Relaxed structures from a DFT study of a neutral Sb atom on Si's site in H-covered Si(001)-2×1, strained by +3.0% in its plane

They can include metastable forms and reference structures, such as a clean host or a free molecule. Learned potentials proposed many of the starting structures, and made any amorphous part.

A slab (H48SbSi223, net moment 0.8 μB), relaxed in r2SCAN+rVV10 with the first 64 atoms held:
272
Lattice="15.836 0 0 0 15.836 0 0 0 32.5" pbc="T T F"
H 1.154 1.98 6
H 2.805 1.98 6
H 5.113 1.98 6
H 6.764 1.98 6
H 9.072 1.98 6
H 10.723 1.98 6
H 13.031 1.98 6
H 14.682 1.98 6
H 1.154 5.939 6
H 2.805 5.939 6
H 5.113 5.939 6
H 6.764 5.939 6
H 9.072 5.939 6
H 10.723 5.939 6
H 13.031 5.939 6
H 14.682 5.939 6
H 1.154 9.898 6
H 2.805 9.898 6
H 5.113 9.898 6
H 6.764 9.898 6
H 9.072 9.898 6
H 10.723 9.898 6
H 13.031 9.898 6
H 14.682 9.898 6
H 1.154 13.857 6
H 2.805 13.857 6
H 5.113 13.857 6
H 6.764 13.857 6
H 9.072 13.857 6
H 10.723 13.857 6
H 13.031 13.857 6
H 14.682 13.857 6
Si 0 1.98 6.942
Si 3.959 1.98 6.942
Si 7.918 1.98 6.942
Si 11.877 1.98 6.942
Si 0 5.939 6.942
Si 3.959 5.939 6.942
Si 7.918 5.939 6.942
Si 11.877 5.939 6.942
Si 0 9.898 6.942
Si 3.959 9.898 6.942
Si 7.918 9.898 6.942
Si 11.877 9.898 6.942
Si 0 13.857 6.942
Si 3.959 13.857 6.942
Si 7.918 13.857 6.942
Si 11.877 13.857 6.942
Si 0 0 8.273
Si 3.959 0 8.273
Si 7.918 0 8.273
Si 11.877 0 8.273
Si 0 3.959 8.273
Si 3.959 3.959 8.273
Si 7.918 3.959 8.273
Si 11.877 3.959 8.273
Si 0 7.918 8.273
Si 3.959 7.918 8.273
Si 7.918 7.918 8.273
Si 11.877 7.918 8.273
Si 0 11.877 8.273
Si 3.959 11.877 8.273
Si 7.918 11.877 8.273
Si 11.877 11.877 8.273
Si 1.98 0.001 9.596
Si 5.938 0 9.604
Si 9.898 0 9.597
Si 13.857 0 9.604
Si 1.98 3.959 9.597
Si 5.938 3.959 9.604
Si 9.898 3.959 9.597
Si 13.857 3.959 9.604
Si 1.979 7.918 9.597
Si 5.938 7.918 9.604
Si 9.898 7.918 9.597
Si 13.857 7.918 9.604
Si 1.98 11.876 9.596
Si 5.938 11.877 9.604
Si 9.898 11.877 9.597
Si 13.857 11.877 9.604
Si 1.98 1.981 10.921
Si 5.938 1.98 10.935
Si 9.898 1.98 10.922
Si 13.857 1.98 10.935
Si 1.98 5.938 10.921
Si 5.938 5.938 10.935
Si 9.898 5.938 10.922
Si 13.857 5.939 10.935
Si 1.98 9.896 10.921
Si 5.938 9.897 10.935
Si 9.898 9.897 10.922
Si 13.857 9.897 10.935
Si 1.98 13.857 10.917
Si 5.938 13.857 10.934
Si 9.898 13.857 10.921
Si 13.857 13.856 10.934
Si 0.008 1.98 12.256
Si 3.951 1.98 12.256
Si 7.925 1.979 12.256
Si 11.87 1.98 12.256
Si 0.008 5.938 12.256
Si 3.951 5.939 12.256
Si 7.926 5.938 12.256
Si 11.87 5.939 12.256
Si 0.008 9.896 12.256
Si 3.951 9.897 12.256
Si 7.925 9.897 12.256
Si 11.87 9.898 12.256
Si 0.011 13.856 12.251
Si 3.948 13.857 12.251
Si 7.926 13.856 12.254
Si 11.869 13.857 12.254
Si 3.944 -0.001 13.579
Si 7.928 -0.001 13.582
Si 11.867 -0.001 13.582
Si 0.012 3.96 13.584
Si 3.947 3.96 13.584
Si 7.928 3.959 13.584
Si 11.868 3.959 13.584
Si 0.012 7.917 13.584
Si 3.947 7.917 13.584
Si 7.928 7.918 13.584
Si 11.867 7.918 13.584
Si 0.015 11.878 13.579
Si 3.944 11.879 13.579
Si 7.928 11.877 13.582
Si 11.867 11.878 13.582
Si 0.015 15.834 13.579
Si 1.979 0 14.935
Si 1.98 3.96 14.936
Si 5.937 3.959 14.884
Si 9.898 3.957 14.932
Si 13.858 3.959 14.884
Si 1.98 7.917 14.936
Si 5.937 7.918 14.884
Si 9.898 7.92 14.932
Si 13.858 7.918 14.884
Si 1.98 11.877 14.935
Si 5.934 11.882 14.877
Si 9.897 11.879 14.931
Si 13.861 11.882 14.877
Si 5.934 15.831 14.877
Si 9.898 15.834 14.931
Si 13.861 15.831 14.877
Si 5.927 1.973 16.192
Si 13.868 1.973 16.192
Si 5.935 5.938 16.203
Si 13.86 5.938 16.203
Si 5.927 9.904 16.192
Si 13.868 9.904 16.191
Si 5.935 13.857 16.2
Si 13.86 13.856 16.2
Si 1.98 1.98 16.274
Si 9.898 1.977 16.269
Si 1.98 5.938 16.275
Si 9.898 5.939 16.267
Si 1.979 9.896 16.274
Si 9.897 9.9 16.269
Si 1.98 13.856 16.272
Si 9.898 13.856 16.272
Si 7.869 1.961 17.542
Si 11.926 1.961 17.542
Si 7.869 9.916 17.542
Si 11.926 9.916 17.542
Si 3.996 1.977 17.563
Si 15.8 1.977 17.563
Si 3.997 5.938 17.565
Si 7.883 5.938 17.555
Si 11.912 5.939 17.555
Si 15.799 5.938 17.565
Si 3.995 9.9 17.563
Si 15.799 9.9 17.563
Si 3.996 13.856 17.561
Si 7.877 13.856 17.556
Si 11.918 13.856 17.556
Si 15.799 13.857 17.561
Si 4.008 -0.001 18.89
Si 15.787 -0.001 18.89
Si 7.834 3.942 18.859
Si 11.961 3.942 18.859
Si 4.008 3.958 18.89
Si 15.787 3.958 18.89
Si 4.008 7.919 18.89
Si 7.834 7.935 18.859
Si 11.961 7.935 18.859
Si 15.787 7.919 18.89
Si 4.008 11.878 18.89
Si 7.862 11.882 18.888
Si 11.933 11.882 18.888
Si 15.787 11.878 18.89
Si 7.862 15.831 18.888
Si 11.933 15.831 18.888
Si 9.898 3.773 19.981
Si 9.897 8.104 19.981
Si 1.98 3.955 20.104
Si 1.979 7.922 20.104
Si 1.98 11.879 20.103
Si 9.898 11.903 20.091
Si 1.979 15.834 20.103
Si 9.897 15.81 20.091
Si 5.934 3.951 20.331
Si 13.861 3.952 20.331
Si 5.934 7.925 20.331
Si 13.861 7.926 20.331
Si 5.936 11.882 20.322
Si 13.859 11.882 20.322
Si 5.936 15.831 20.322
Si 13.859 15.831 20.322
Sb 9.898 5.939 21.35
Si 9.898 1.92 21.396
Si 1.98 1.976 21.383
Si 1.98 5.939 21.375
Si 1.979 9.9 21.383
Si 9.898 9.957 21.396
Si 1.98 13.856 21.384
Si 9.898 13.857 21.384
Si 5.932 1.971 21.695
Si 13.863 1.971 21.695
Si 5.904 5.938 21.696
Si 13.891 5.939 21.696
Si 5.932 9.906 21.695
Si 13.863 9.906 21.695
Si 5.936 13.856 21.695
Si 13.859 13.857 21.695
Si 0.138 1.975 22.878
Si 3.822 1.976 22.878
Si 8.046 1.967 22.874
Si 11.749 1.967 22.874
Si 0.154 5.939 22.881
Si 3.805 5.938 22.881
Si 0.138 9.901 22.878
Si 3.822 9.902 22.878
Si 8.046 9.91 22.874
Si 11.749 9.91 22.874
Si 0.135 13.857 22.877
Si 3.824 13.857 22.877
Si 8.05 13.857 22.872
Si 11.745 13.857 22.872
Si 7.928 5.939 23.024
Si 11.867 5.939 23.024
Si 8.689 11.884 24.05
Si 11.106 11.884 24.05
Si 8.689 15.829 24.05
Si 11.106 15.829 24.05
Si 8.685 3.928 24.078
Si 11.111 3.928 24.078
Si 0.771 3.954 24.052
Si 3.188 3.954 24.052
Si 0.771 7.923 24.052
Si 3.188 7.924 24.052
Si 8.684 7.949 24.078
Si 11.111 7.95 24.078
Si 0.771 11.88 24.052
Si 3.188 11.88 24.052
Si 0.771 15.833 24.052
Si 3.188 15.833 24.052
H 0.274 0 25.462
H 3.684 0 25.462
H 8.192 0.002 25.458
H 11.603 0.002 25.459
H 8.212 3.892 25.495
H 11.584 3.892 25.495
H 0.273 3.96 25.461
H 3.685 3.96 25.461
H 0.273 7.917 25.461
H 3.686 7.917 25.461
H 8.212 7.985 25.495
H 11.583 7.985 25.495
H 0.275 11.877 25.462
H 3.685 11.877 25.461
H 8.192 11.875 25.458
H 11.603 11.876 25.459

A slab (H48SbSi223, net moment 0.5 μB), relaxed in r2SCAN+rVV10 with the first 64 atoms held:
272
Lattice="15.836 0 0 0 15.836 0 0 0 32.5" pbc="T T F"
H 1.154 1.98 6
H 2.805 1.98 6
H 5.113 1.98 6
H 6.764 1.98 6
H 9.072 1.98 6
H 10.723 1.98 6
H 13.031 1.98 6
H 14.682 1.98 6
H 1.154 5.939 6
H 2.805 5.939 6
H 5.113 5.939 6
H 6.764 5.939 6
H 9.072 5.939 6
H 10.723 5.939 6
H 13.031 5.939 6
H 14.682 5.939 6
H 1.154 9.898 6
H 2.805 9.898 6
H 5.113 9.898 6
H 6.764 9.898 6
H 9.072 9.898 6
H 10.723 9.898 6
H 13.031 9.898 6
H 14.682 9.898 6
H 1.154 13.857 6
H 2.805 13.857 6
H 5.113 13.857 6
H 6.764 13.857 6
H 9.072 13.857 6
H 10.723 13.857 6
H 13.031 13.857 6
H 14.682 13.857 6
Si 0 1.98 6.942
Si 3.959 1.98 6.942
Si 7.918 1.98 6.942
Si 11.877 1.98 6.942
Si 0 5.939 6.942
Si 3.959 5.939 6.942
Si 7.918 5.939 6.942
Si 11.877 5.939 6.942
Si 0 9.898 6.942
Si 3.959 9.898 6.942
Si 7.918 9.898 6.942
Si 11.877 9.898 6.942
Si 0 13.857 6.942
Si 3.959 13.857 6.942
Si 7.918 13.857 6.942
Si 11.877 13.857 6.942
Si 0 0 8.273
Si 3.959 0 8.273
Si 7.918 0 8.273
Si 11.877 0 8.273
Si 0 3.959 8.273
Si 3.959 3.959 8.273
Si 7.918 3.959 8.273
Si 11.877 3.959 8.273
Si 0 7.918 8.273
Si 3.959 7.918 8.273
Si 7.918 7.918 8.273
Si 11.877 7.918 8.273
Si 0 11.877 8.273
Si 3.959 11.877 8.273
Si 7.918 11.877 8.273
Si 11.877 11.877 8.273
Si 1.98 0 9.597
Si 5.939 0 9.604
Si 9.897 0 9.597
Si 13.857 0 9.601
Si 1.98 3.959 9.597
Si 5.939 3.959 9.604
Si 9.897 3.959 9.597
Si 13.857 3.959 9.604
Si 1.98 7.918 9.597
Si 5.939 7.918 9.604
Si 9.897 7.918 9.597
Si 13.857 7.918 9.604
Si 1.98 11.877 9.597
Si 5.939 11.877 9.604
Si 9.897 11.877 9.597
Si 13.857 11.878 9.604
Si 1.98 1.979 10.922
Si 5.939 1.979 10.934
Si 9.898 1.979 10.922
Si 13.857 1.977 10.931
Si 1.979 5.938 10.921
Si 5.939 5.938 10.934
Si 9.898 5.938 10.921
Si 13.857 5.938 10.933
Si 1.979 9.898 10.921
Si 5.939 9.898 10.934
Si 9.898 9.898 10.921
Si 13.857 9.898 10.933
Si 1.98 13.857 10.922
Si 5.939 13.857 10.934
Si 9.897 13.857 10.922
Si 13.857 13.859 10.931
Si 0.006 1.976 12.252
Si 3.952 1.978 12.255
Si 7.925 1.978 12.255
Si 11.871 1.977 12.252
Si 0.007 5.937 12.254
Si 3.951 5.938 12.254
Si 7.926 5.937 12.254
Si 11.87 5.938 12.254
Si 0.007 9.898 12.254
Si 3.951 9.899 12.254
Si 7.926 9.898 12.254
Si 11.87 9.899 12.254
Si 0.006 13.859 12.252
Si 3.952 13.858 12.255
Si 7.925 13.858 12.255
Si 11.871 13.86 12.252
Si 0.01 0 13.584
Si 3.948 0 13.585
Si 7.929 0 13.585
Si 11.867 0 13.584
Si 0.006 3.955 13.577
Si 3.947 3.958 13.582
Si 7.93 3.958 13.582
Si 11.871 3.956 13.577
Si 0.008 7.918 13.58
Si 3.946 7.918 13.58
Si 7.931 7.918 13.58
Si 11.869 7.918 13.58
Si 0.006 11.88 13.577
Si 3.947 11.878 13.582
Si 7.93 11.878 13.582
Si 11.871 11.881 13.577
Si 1.979 0 14.933
Si 5.939 0 14.886
Si 9.898 0 14.933
Si 13.857 0 14.885
Si 1.974 3.95 14.923
Si 9.904 3.95 14.923
Si 5.939 3.954 14.882
Si 13.857 3.957 14.884
Si 1.977 7.918 14.928
Si 5.939 7.918 14.877
Si 9.9 7.918 14.928
Si 13.857 7.918 14.885
Si 1.973 11.886 14.923
Si 5.939 11.882 14.882
Si 9.904 11.886 14.923
Si 13.856 11.879 14.884
Si 5.939 1.979 16.205
Si 13.857 1.979 16.202
Si 5.939 5.94 16.193
Si 13.857 5.937 16.2
Si 5.939 9.896 16.193
Si 13.857 9.899 16.2
Si 5.939 13.857 16.205
Si 13.857 13.857 16.202
Si 1.977 1.979 16.272
Si 9.9 1.979 16.272
Si 1.962 5.929 16.254
Si 9.915 5.929 16.254
Si 1.962 9.907 16.254
Si 9.916 9.907 16.254
Si 1.977 13.857 16.272
Si 9.9 13.857 16.272
Si 3.982 5.903 17.529
Si 7.895 5.904 17.529
Si 3.982 9.932 17.529
Si 7.895 9.933 17.529
Si 3.996 1.975 17.56
Si 7.882 1.975 17.56
Si 11.915 1.978 17.56
Si 15.798 1.978 17.56
Si 11.919 5.935 17.562
Si 15.794 5.935 17.562
Si 11.919 9.901 17.562
Si 15.795 9.901 17.562
Si 3.996 13.861 17.56
Si 7.882 13.861 17.56
Si 11.916 13.858 17.56
Si 15.798 13.858 17.56
Si 3.851 7.918 18.772
Si 8.026 7.918 18.772
Si 4.007 0 18.894
Si 7.87 0 18.894
Si 11.928 0 18.887
Si 15.785 0 18.887
Si 4 3.95 18.895
Si 7.877 3.95 18.895
Si 11.932 3.957 18.888
Si 15.782 3.957 18.888
Si 11.948 7.918 18.885
Si 15.765 7.918 18.885
Si 4 11.886 18.895
Si 7.877 11.886 18.895
Si 11.932 11.879 18.888
Si 15.782 11.879 18.888
Si 1.977 0 20.103
Si 9.901 0 20.103
Si 1.972 3.951 20.105
Si 9.905 3.951 20.105
Si 1.933 7.918 20.125
Si 9.944 7.918 20.125
Si 1.972 11.885 20.105
Si 9.905 11.885 20.105
Si 5.939 0 20.325
Si 13.857 0 20.316
Si 5.939 3.913 20.318
Si 13.857 3.957 20.323
Sb 5.939 7.918 20.335
Si 13.857 7.918 20.327
Si 5.939 11.923 20.318
Si 13.857 11.879 20.323
Si 1.975 1.975 21.385
Si 9.902 1.975 21.385
Si 1.976 5.925 21.386
Si 9.901 5.925 21.386
Si 1.976 9.911 21.385
Si 9.901 9.911 21.385
Si 1.975 13.861 21.385
Si 9.902 13.861 21.385
Si 5.939 1.959 21.709
Si 13.857 1.975 21.687
Si 13.857 5.937 21.692
Si 13.857 9.899 21.692
Si 5.939 13.877 21.709
Si 13.857 13.861 21.687
Si 5.939 5.773 21.824
Si 5.939 10.063 21.824
Si 0.126 1.974 22.872
Si 3.816 1.974 22.881
Si 8.061 1.974 22.881
Si 11.751 1.974 22.872
Si 0.132 5.934 22.88
Si 3.792 5.915 22.917
Si 8.085 5.915 22.917
Si 11.745 5.935 22.88
Si 0.132 9.901 22.88
Si 3.792 9.921 22.917
Si 8.085 9.921 22.917
Si 11.745 9.901 22.88
Si 0.126 13.862 22.872
Si 3.816 13.862 22.881
Si 8.061 13.862 22.881
Si 11.751 13.862 22.872
Si 0.768 7.918 24.049
Si 11.109 7.918 24.049
Si 0.761 0 24.05
Si 3.178 0 24.055
Si 8.699 0 24.055
Si 11.116 0 24.05
Si 0.746 3.949 24.055
Si 3.16 3.933 24.076
Si 8.717 3.934 24.076
Si 11.131 3.949 24.055
Si 3.188 7.918 24.067
Si 8.689 7.918 24.068
Si 0.746 11.887 24.055
Si 3.16 11.902 24.076
Si 8.717 11.903 24.077
Si 11.131 11.887 24.055
H 0.262 0 25.459
H 3.675 0 25.464
H 8.202 0 25.464
H 11.615 0 25.459
H 3.658 3.936 25.485
H 8.219 3.936 25.485
H 0.24 3.952 25.46
H 11.637 3.952 25.46
H 0.278 7.918 25.461
H 3.681 7.918 25.477
H 8.196 7.918 25.477
H 11.599 7.918 25.461
H 0.24 11.884 25.46
H 3.658 11.899 25.485
H 8.219 11.9 25.485
H 11.637 11.884 25.46

A slab (H48SbSi223, net moment 0.6 μB), relaxed in r2SCAN+rVV10 with the first 64 atoms held:
272
Lattice="15.836 0 0 0 15.836 0 0 0 32.5" pbc="T T F"
H 1.154 1.98 6
H 2.805 1.98 6
H 5.113 1.98 6
H 6.764 1.98 6
H 9.072 1.98 6
H 10.723 1.98 6
H 13.031 1.98 6
H 14.682 1.98 6
H 1.154 5.939 6
H 2.805 5.939 6
H 5.113 5.939 6
H 6.764 5.939 6
H 9.072 5.939 6
H 10.723 5.939 6
H 13.031 5.939 6
H 14.682 5.939 6
H 1.154 9.898 6
H 2.805 9.898 6
H 5.113 9.898 6
H 6.764 9.898 6
H 9.072 9.898 6
H 10.723 9.898 6
H 13.031 9.898 6
H 14.682 9.898 6
H 1.154 13.857 6
H 2.805 13.857 6
H 5.113 13.857 6
H 6.764 13.857 6
H 9.072 13.857 6
H 10.723 13.857 6
H 13.031 13.857 6
H 14.682 13.857 6
Si 0 1.98 6.942
Si 3.959 1.98 6.942
Si 7.918 1.98 6.942
Si 11.877 1.98 6.942
Si 0 5.939 6.942
Si 3.959 5.939 6.942
Si 7.918 5.939 6.942
Si 11.877 5.939 6.942
Si 0 9.898 6.942
Si 3.959 9.898 6.942
Si 7.918 9.898 6.942
Si 11.877 9.898 6.942
Si 0 13.857 6.942
Si 3.959 13.857 6.942
Si 7.918 13.857 6.942
Si 11.877 13.857 6.942
Si 0 0 8.273
Si 3.959 0 8.273
Si 7.918 0 8.273
Si 11.877 0 8.273
Si 0 3.959 8.273
Si 3.959 3.959 8.273
Si 7.918 3.959 8.273
Si 11.877 3.959 8.273
Si 0 7.918 8.273
Si 3.959 7.918 8.273
Si 7.918 7.918 8.273
Si 11.877 7.918 8.273
Si 0 11.877 8.273
Si 3.959 11.877 8.273
Si 7.918 11.877 8.273
Si 11.877 11.877 8.273
Si 1.98 0 9.594
Si 5.939 0 9.605
Si 9.897 0 9.597
Si 13.856 0 9.604
Si 1.98 3.958 9.596
Si 5.939 3.959 9.604
Si 9.898 3.959 9.597
Si 13.856 3.959 9.604
Si 1.98 7.918 9.596
Si 5.939 7.918 9.604
Si 9.898 7.918 9.597
Si 13.856 7.918 9.605
Si 1.979 11.878 9.596
Si 5.939 11.878 9.605
Si 9.898 11.877 9.597
Si 13.856 11.877 9.605
Si 1.98 1.977 10.917
Si 5.939 1.979 10.935
Si 9.898 1.979 10.922
Si 13.856 1.979 10.935
Si 1.98 5.938 10.919
Si 5.938 5.938 10.934
Si 9.898 5.939 10.922
Si 13.857 5.938 10.934
Si 1.98 9.898 10.92
Si 5.938 9.898 10.934
Si 9.897 9.898 10.922
Si 13.857 9.898 10.934
Si 1.979 13.859 10.918
Si 5.939 13.857 10.935
Si 9.897 13.857 10.922
Si 13.856 13.857 10.935
Si 0.01 1.976 12.252
Si 3.949 1.977 12.252
Si 7.927 1.979 12.257
Si 11.869 1.979 12.256
Si 0.009 5.937 12.253
Si 3.95 5.938 12.254
Si 7.926 5.938 12.255
Si 11.869 5.938 12.255
Si 0.009 9.898 12.254
Si 3.95 9.899 12.254
Si 7.926 9.898 12.255
Si 11.869 9.898 12.255
Si 0.01 13.859 12.252
Si 3.949 13.86 12.252
Si 7.927 13.857 12.257
Si 11.868 13.857 12.256
Si 0.012 0 13.582
Si 3.947 0 13.582
Si 7.929 0 13.585
Si 11.867 0 13.585
Si 0.016 3.955 13.577
Si 3.943 3.956 13.576
Si 7.928 3.959 13.584
Si 11.867 3.959 13.583
Si 0.014 7.918 13.58
Si 3.945 7.918 13.58
Si 7.927 7.918 13.581
Si 11.868 7.918 13.582
Si 0.016 11.88 13.577
Si 3.943 11.881 13.577
Si 7.928 11.877 13.584
Si 11.867 11.877 13.584
Si 1.98 0 14.933
Si 5.937 0 14.883
Si 9.898 0 14.935
Si 13.858 0 14.884
Si 5.931 3.95 14.874
Si 13.864 3.95 14.874
Si 1.98 3.957 14.932
Si 9.898 3.958 14.935
Si 1.98 7.918 14.934
Si 5.935 7.918 14.879
Si 9.898 7.918 14.928
Si 13.86 7.918 14.879
Si 1.979 11.88 14.933
Si 5.931 11.886 14.874
Si 9.897 11.879 14.936
Si 13.864 11.886 14.874
Si 5.934 1.978 16.201
Si 13.861 1.978 16.201
Si 5.92 5.929 16.184
Si 13.876 5.929 16.184
Si 5.92 9.907 16.184
Si 13.876 9.907 16.184
Si 5.935 13.858 16.201
Si 13.861 13.858 16.202
Si 1.98 1.979 16.272
Si 9.898 1.979 16.275
Si 1.98 5.937 16.27
Si 9.898 5.944 16.27
Si 1.98 9.899 16.27
Si 9.898 9.892 16.27
Si 1.98 13.858 16.273
Si 9.898 13.857 16.276
Si 7.861 5.91 17.533
Si 11.934 5.91 17.533
Si 7.861 9.926 17.533
Si 11.934 9.926 17.533
Si 3.995 1.977 17.562
Si 7.877 1.976 17.558
Si 11.918 1.976 17.558
Si 15.8 1.977 17.562
Si 3.993 5.934 17.561
Si 15.803 5.934 17.562
Si 3.993 9.902 17.561
Si 15.803 9.902 17.562
Si 3.995 13.859 17.562
Si 7.877 13.861 17.558
Si 11.918 13.861 17.558
Si 15.8 13.859 17.562
Si 7.691 7.918 18.791
Si 12.104 7.918 18.791
Si 4.009 0 18.891
Si 7.864 0 18.892
Si 11.932 0 18.892
Si 15.786 0 18.891
Si 4.006 3.956 18.889
Si 7.854 3.952 18.892
Si 11.941 3.952 18.892
Si 15.789 3.956 18.889
Si 3.991 7.918 18.884
Si 15.805 7.918 18.884
Si 4.006 11.88 18.889
Si 7.854 11.884 18.892
Si 11.941 11.885 18.892
Si 15.789 11.88 18.889
Si 1.98 0 20.103
Si 9.898 0 20.098
Si 9.898 3.906 20.083
Si 1.98 3.956 20.104
Si 1.98 7.918 20.108
Sb 9.898 7.918 20.099
Si 1.98 11.88 20.104
Si 9.898 11.93 20.083
Si 5.936 0 20.325
Si 13.859 0 20.325
Si 5.93 3.95 20.326
Si 13.865 3.95 20.326
Si 5.888 7.918 20.347
Si 13.908 7.918 20.347
Si 5.931 11.886 20.326
Si 13.865 11.886 20.326
Si 1.98 1.978 21.384
Si 9.898 1.958 21.39
Si 1.98 5.935 21.382
Si 1.979 9.901 21.382
Si 1.979 13.858 21.384
Si 9.898 13.878 21.39
Si 9.898 5.771 21.488
Si 9.898 10.065 21.489
Si 5.935 1.975 21.7
Si 13.86 1.975 21.7
Si 5.927 5.924 21.699
Si 13.868 5.924 21.7
Si 5.927 9.912 21.7
Si 13.868 9.912 21.7
Si 5.935 13.861 21.7
Si 13.86 13.861 21.7
Si 0.137 1.977 22.88
Si 3.822 1.977 22.879
Si 8.05 1.972 22.879
Si 11.745 1.972 22.879
Si 0.142 5.935 22.883
Si 3.817 5.935 22.883
Si 8.024 5.915 22.92
Si 11.771 5.915 22.92
Si 0.142 9.901 22.883
Si 3.817 9.901 22.883
Si 8.024 9.921 22.92
Si 11.771 9.921 22.92
Si 0.137 13.858 22.88
Si 3.822 13.858 22.879
Si 8.05 13.862 22.879
Si 11.745 13.862 22.879
Si 8.689 7.918 24.043
Si 11.105 7.918 24.042
Si 0.771 0 24.055
Si 3.188 0 24.055
Si 8.689 0 24.056
Si 11.106 0 24.056
Si 8.685 3.935 24.081
Si 11.11 3.935 24.08
Si 0.771 3.954 24.056
Si 3.188 3.954 24.056
Si 0.77 7.918 24.054
Si 3.189 7.918 24.053
Si 0.771 11.882 24.057
Si 3.188 11.881 24.056
Si 8.685 11.901 24.081
Si 11.11 11.901 24.082
H 0.274 0 25.464
H 3.685 0 25.464
H 8.19 -0.002 25.464
H 11.604 -0.001 25.464
H 8.197 3.917 25.492
H 11.598 3.917 25.492
H 0.273 3.957 25.465
H 3.686 3.957 25.465
H 0.275 7.918 25.463
H 3.684 7.918 25.463
H 8.206 7.917 25.456
H 11.589 7.918 25.456
H 0.273 11.877 25.465
H 3.685 11.877 25.465
H 8.198 11.918 25.493
H 11.598 11.919 25.493
